Relaxed surfaces of Ge8Zr8Sb2AsTe5 (Pmm2)

Miller indices refer to the conventional cell with roughly a = 5.4 Å, b = 5.4 Å, c = 18.5 Å. A slab's termination, or an adsorbate's site, needn't be the most stable one. Unless it was free, the lattice is the bulk crystal's, which may come from another functional.

A (001) slab (1 As, 8 Ge, 2 Sb, 5 Te and 8 Zr atoms), relaxed in RPBE with the first 12 atoms held:
24
Lattice="5.3505 0 0 0 5.3538 0 0 0 30.641" pbc="T T F"
Te 2.675 0 6.164
Te 0 2.677 6.164
Zr 0 0 7.522
Zr 2.675 2.677 7.517
Ge 1.338 1.34 9.719
Ge 4.013 1.34 9.719
Ge 1.338 4.014 9.719
Ge 4.013 4.014 9.719
Zr 2.675 0 11.928
Zr 0 2.677 11.934
As 2.675 2.677 12.967
Sb 0 0 13.081
Sb 2.675 0 15.026
Te 0 2.677 15.038
Zr 2.675 2.677 16.237
Zr 0 0 16.276
Ge 1.341 1.341 18.448
Ge 4.01 1.341 18.448
Ge 1.341 4.013 18.448
Ge 4.01 4.013 18.448
Zr 2.675 0 20.641
Zr 0 2.677 20.647
Te 0 0 22.001
Te 2.675 2.677 22.001

A (001) slab with H added as an adsorbate (2 As, 16 Ge, 1 H, 4 Sb, 10 Te and 16 Zr atoms), relaxed in RPBE with the first 24 atoms held:
49
Lattice="5.3505 5.3538 0 -5.3505 5.3538 0 0 0 30.641" pbc="T T F"
Te 0 0 6.165
Te -2.675 2.677 6.165
Te 2.675 2.677 6.165
Te 0 5.354 6.165
Zr 0 2.677 7.52
Zr -2.675 5.354 7.525
Zr 2.675 5.354 7.525
Zr 0 8.031 7.52
Ge -1.341 1.341 9.718
Ge 1.341 1.341 9.718
Ge -4.01 4.013 9.718
Ge -1.341 4.013 9.718
Ge 1.341 4.013 9.718
Ge 4.01 4.013 9.718
Ge -1.341 6.695 9.718
Ge 1.341 6.695 9.718
Zr 0 0 11.893
Zr -2.675 2.677 11.933
Zr 2.675 2.677 11.933
Zr 0 5.354 11.893
Te 0 2.677 13.123
Sb -2.675 5.354 13.134
Sb 2.675 5.354 13.134
Te 0 8.031 13.123
Sb -0.012 5.362 15.059
Sb 5.349 5.353 15.072
As -2.668 8.019 15.182
As 2.677 8.026 15.196
Zr 0.027 2.695 16.214
Zr 2.653 5.322 16.22
Zr 0.004 8.031 16.245
Zr -2.68 5.345 16.251
Ge 4.012 6.689 18.243
Ge -1.337 4.017 18.461
Ge 1.339 4.01 18.451
Ge -4.006 6.689 18.461
Ge -1.337 6.688 18.461
Ge 1.33 6.688 18.461
Ge -1.339 9.356 18.461
Ge 1.338 9.364 18.454
H 4.013 6.688 19.976
Zr 0.011 5.339 20.648
Zr 2.666 2.682 20.654
Zr 2.659 8.043 20.665
Zr 0.017 10.686 20.659
Te -2.669 5.355 22.026
Te -0.006 8.019 22.023
Te 0.008 2.68 22.061
Te 2.668 5.341 22.064

A (001) slab with H added as an adsorbate (2 As, 16 Ge, 1 H, 4 Sb, 10 Te and 16 Zr atoms), relaxed in RPBE with the first 24 atoms held:
49
Lattice="5.3505 5.3538 0 -5.3505 5.3538 0 0 0 30.641" pbc="T T F"
Te 0 2.677 6.164
Te -2.675 5.354 6.164
Te 2.675 5.354 6.164
Te 0 8.031 6.164
Zr 0 0 7.522
Zr -2.675 2.677 7.517
Zr 2.675 2.677 7.517
Zr 0 5.354 7.522
Ge -1.338 1.34 9.719
Ge 1.338 1.34 9.719
Ge -1.338 4.014 9.719
Ge 1.338 4.014 9.719
Ge -1.338 6.693 9.719
Ge 1.338 6.693 9.719
Ge -1.338 9.368 9.719
Ge 1.338 9.368 9.719
Zr 0 2.677 11.934
Zr -2.675 5.354 11.928
Zr 2.675 5.354 11.928
Zr 0 8.031 11.934
As -2.675 2.677 12.967
As 2.675 2.677 12.967
Sb 0 0 13.081
Sb 0 5.354 13.081
Te -0.002 2.676 15.035
Sb -2.667 5.366 15.011
Sb 2.676 5.355 15.023
Te -0.012 8.022 15.029
Zr -2.696 2.699 16.216
Zr 2.669 2.681 16.255
Zr -5.329 5.334 16.26
Zr 0.003 5.349 16.29
Ge 3.991 6.683 18.251
Ge -1.34 4.014 18.465
Ge 1.338 4.01 18.461
Ge -4.009 6.693 18.465
Ge -1.348 6.689 18.467
Ge 1.328 6.695 18.466
Ge -1.338 9.354 18.466
Ge 1.339 9.365 18.454
H -1.32 1.329 19.985
Zr -2.685 5.343 20.649
Zr 0.017 2.692 20.67
Zr 2.662 5.339 20.658
Zr 0.01 8.04 20.656
Te -0.005 5.36 22.025
Te -2.668 8.024 22.024
Te -2.682 2.684 22.064
Te -5.34 5.343 22.067

A (001) slab with H added as an adsorbate (2 As, 16 Ge, 1 H, 4 Sb, 10 Te and 16 Zr atoms), relaxed in RPBE with the first 24 atoms held:
49
Lattice="5.3505 5.3538 0 -5.3505 5.3538 0 0 0 30.641" pbc="T T F"
Te 0 2.677 6.164
Te -2.675 5.354 6.164
Te 2.675 5.354 6.164
Te 0 8.031 6.164
Zr 0 0 7.522
Zr -2.675 2.677 7.517
Zr 2.675 2.677 7.517
Zr 0 5.354 7.522
Ge -1.338 1.34 9.719
Ge 1.338 1.34 9.719
Ge -1.338 4.014 9.719
Ge 1.338 4.014 9.719
Ge -1.338 6.693 9.719
Ge 1.338 6.693 9.719
Ge -1.338 9.368 9.719
Ge 1.338 9.368 9.719
Zr 0 2.677 11.934
Zr -2.675 5.354 11.928
Zr 2.675 5.354 11.928
Zr 0 8.031 11.934
As -2.675 2.677 12.967
As 2.675 2.677 12.967
Sb 0 0 13.081
Sb 0 5.354 13.081
Te 0 2.677 15.029
Sb -2.675 5.354 15.01
Sb 2.675 5.354 15.024
Te 0 8.031 15.029
Zr -2.675 2.681 16.233
Zr -2.675 8.026 16.233
Zr -5.346 5.354 16.272
Zr -0.005 5.354 16.272
Ge -1.332 1.351 18.444
Ge 1.332 4.003 18.444
Ge 1.332 6.705 18.444
Ge -1.332 9.357 18.444
Ge 1.329 1.354 18.452
Ge -1.329 3.999 18.452
Ge -1.329 6.708 18.452
Ge 1.329 9.353 18.452
Zr 2.675 5.354 20.62
Zr 0 2.677 20.684
Zr -2.675 5.354 20.688
Zr 0 8.031 20.684
Te 2.675 2.701 21.995
Te 0.025 5.354 21.995
Te 5.325 5.354 21.995
Te 2.675 8.007 21.995
H -2.675 5.354 22.568

A (001) slab with OH added as an adsorbate (2 As, 16 Ge, 1 H, 1 O, 4 Sb, 10 Te and 16 Zr atoms), relaxed in RPBE with the first 24 atoms held:
50
Lattice="5.3505 5.3538 0 -5.3505 5.3538 0 0 0 30.641" pbc="T T F"
Te 0 2.677 6.164
Te -2.675 5.354 6.164
Te 2.675 5.354 6.164
Te 0 8.031 6.164
Zr 0 0 7.522
Zr -2.675 2.677 7.517
Zr 2.675 2.677 7.517
Zr 0 5.354 7.522
Ge -1.338 1.34 9.719
Ge 1.338 1.34 9.719
Ge -1.338 4.014 9.719
Ge 1.338 4.014 9.719
Ge -1.338 6.693 9.719
Ge 1.338 6.693 9.719
Ge -1.338 9.368 9.719
Ge 1.338 9.368 9.719
Zr 0 2.677 11.934
Zr -2.675 5.354 11.928
Zr 2.675 5.354 11.928
Zr 0 8.031 11.934
As -2.675 2.677 12.967
As 2.675 2.677 12.967
Sb 0 0 13.081
Sb 0 5.354 13.081
Te 0.002 2.674 15.033
Sb -2.674 5.352 15.008
Sb 2.676 5.351 15.036
Te 0.001 8.028 15.032
Zr -2.674 2.686 16.236
Zr -2.673 8.016 16.24
Zr -5.335 5.349 16.275
Zr -0.012 5.35 16.276
Ge -1.327 1.353 18.417
Ge 1.329 3.995 18.42
Ge 1.33 6.708 18.419
Ge -1.324 9.348 18.423
Ge -4 4.017 18.483
Ge -1.345 4.016 18.481
Ge -4.001 6.686 18.483
Ge -1.346 6.685 18.487
Zr 2.677 5.358 20.57
Zr -0.005 2.673 20.664
Zr 0.012 8.029 20.667
Zr -2.673 5.361 20.904
Te 2.677 2.797 21.954
Te 0.129 5.347 21.966
Te 5.223 5.351 21.967
Te 2.681 7.908 21.965
O -2.682 5.261 22.983
H -2.646 6.014 23.593

A (001) slab with OH added as an adsorbate (2 As, 16 Ge, 1 H, 1 O, 4 Sb, 10 Te and 16 Zr atoms), relaxed in RPBE with the first 24 atoms held:
50
Lattice="5.3505 5.3538 0 -5.3505 5.3538 0 0 0 30.641" pbc="T T F"
Te 0 0 6.165
Te -2.675 2.677 6.165
Te 2.675 2.677 6.165
Te 0 5.354 6.165
Zr 0 2.677 7.52
Zr -2.675 5.354 7.525
Zr 2.675 5.354 7.525
Zr 0 8.031 7.52
Ge -1.341 1.341 9.718
Ge 1.341 1.341 9.718
Ge -4.01 4.013 9.718
Ge -1.341 4.013 9.718
Ge 1.341 4.013 9.718
Ge 4.01 4.013 9.718
Ge -1.341 6.695 9.718
Ge 1.341 6.695 9.718
Zr 0 0 11.893
Zr -2.675 2.677 11.933
Zr 2.675 2.677 11.933
Zr 0 5.354 11.893
Te 0 2.677 13.123
Sb -2.675 5.354 13.134
Sb 2.675 5.354 13.134
Te 0 8.031 13.123
Sb 0.001 5.349 15.068
Sb -0.001 10.702 15.068
As -2.675 8.028 15.17
As 2.675 8.026 15.211
Zr 0.016 2.67 16.231
Zr 2.675 5.332 16.239
Zr -2.675 5.362 16.237
Zr -0.016 8.024 16.231
Ge -1.323 4.02 18.411
Ge 1.321 6.672 18.413
Ge 4.029 6.672 18.413
Ge 1.323 9.374 18.411
Ge 1.345 3.998 18.482
Ge -4.006 6.695 18.478
Ge -1.344 6.695 18.478
Ge -1.345 9.352 18.482
Zr 2.675 8.029 20.569
Zr -5.342 5.346 20.658
Zr -0.008 5.346 20.658
Zr 2.675 2.679 20.909
Te -0.13 2.666 21.966
Te -2.675 5.225 21.96
Te 2.675 5.471 21.953
Te 0.13 8.02 21.966
O -2.675 7.936 22.989
H 2.675 3.34 23.594
